Relaxed surfaces of La3B2Si2Co4Br (I-4m2)

Miller indices refer to the conventional cell with roughly a = 3.7 Å, c = 30.3 Å. A slab's termination, or an adsorbate's site, needn't be the most stable one. Unless it was free, the lattice is the bulk crystal's, which may come from another functional.

A (115) slab (18 B, 9 Br, 36 Co, 27 La and 18 Si atoms), relaxed in PBEsol with the first 44 atoms held:
108
Lattice="5.2497 0 0 2.6249 33.1683 0 0 0 26.9076" pbc="T T F"
Si 5.25 18.402 11.436
Co 3.937 28.337 11.429
Co 6.562 28.347 11.434
La 2.625 25.371 11.581
B 5.25 12.435 11.723
Br 3.937 22.539 11.79
B 5.25 32.643 11.856
La 2.625 19.708 11.999
Co 3.937 16.742 12.15
Co 6.562 16.732 12.145
Si 5.25 26.677 12.143
La 2.625 13.988 12.392
Si 5.25 1.298 12.641
Co 1.312 11.243 12.639
Co 3.937 11.233 12.634
La 2.625 8.268 12.786
B 2.625 28.5 12.929
Br 3.937 5.436 12.995
B 5.25 15.54 13.061
La 2.625 2.604 13.204
Si 5.25 9.573 13.348
Co 3.937 32.797 13.351
Co 6.562 32.807 13.355
La 5.25 30.052 13.598
Si 2.625 17.363 13.847
Co 3.937 27.308 13.844
Co 6.562 27.298 13.84
La 5.25 24.332 13.991
B 2.625 11.397 14.134
Br 6.562 21.501 14.2
B 2.625 31.605 14.266
La 5.25 18.669 14.409
Co 1.312 15.703 14.561
Co 3.937 15.693 14.556
Si 2.625 25.638 14.554
La 5.25 12.949 14.803
Co 1.312 10.194 15.045
Co 3.937 10.205 15.05
Si 2.625 0.26 15.052
La 5.25 7.229 15.196
B 5.25 27.462 15.339
Br 1.312 4.397 15.405
B 2.625 14.501 15.472
La 5.25 1.565 15.615
Si 5.231 3.067 7.489
Br 3.742 8.161 7.696
La 2.688 10.959 7.842
La 2.587 4.314 7.974
Si 5.288 11.977 8.448
Co 4.01 1.647 8.636
Co 1.241 1.662 8.632
B 2.627 30.795 8.59
La 5.252 32.235 8.587
Si 2.639 19.354 8.859
La 5.285 26.887 8.973
Br 6.255 23.869 9.142
Co 3.925 29.57 9.148
Co 6.582 29.563 9.148
La 5.252 20.65 9.393
B 5.254 0.396 9.508
B 2.635 13.559 9.744
Si 2.638 27.824 9.688
La 5.253 15.154 9.833
Co 3.879 17.832 9.848
Co 6.637 17.849 9.857
Si 2.632 2.304 10.206
Br 1.376 6.432 10.211
La 5.238 9.343 10.199
Co 1.315 12.334 10.231
Co 3.946 12.322 10.214
La 5.259 3.581 10.622
B 5.252 29.589 10.585
B 2.629 16.565 10.667
Si 2.622 10.614 10.909
Co 3.931 0.642 10.972
Co 1.324 0.654 10.974
La 2.627 31.129 11.292
Si 2.629 8.515 15.747
La 2.628 29.066 15.747
Co 3.946 31.781 15.753
Co 6.572 31.791 15.764
Co 3.916 26.382 16.234
Co 6.593 26.391 16.236
Si 5.263 16.229 16.302
B 5.254 10.383 16.523
B 5.266 30.548 16.622
Co 1.296 14.498 16.897
Co 3.96 14.504 16.897
Br 3.634 20.134 16.884
La 2.64 23.557 17.005
La 2.662 17.155 17.059
Si 5.262 24.802 17.092
Co 1.255 9.101 17.337
Co 4.011 9.093 17.331
La 2.627 11.767 17.423
B 5.252 13.287 17.498
Si 2.656 32.137 17.539
B 2.633 27.098 17.742
La 2.619 6.312 17.815
Co 3.889 30.322 17.97
Co 6.644 30.335 17.973
Br 3.594 2.912 18.055
Si 5.257 7.591 18.338
B 2.635 28.841 18.327
La 5.3 33.062 18.257
Co 3.774 25.62 18.533
Co 6.741 25.625 18.537
La 5.26 27.889 18.656
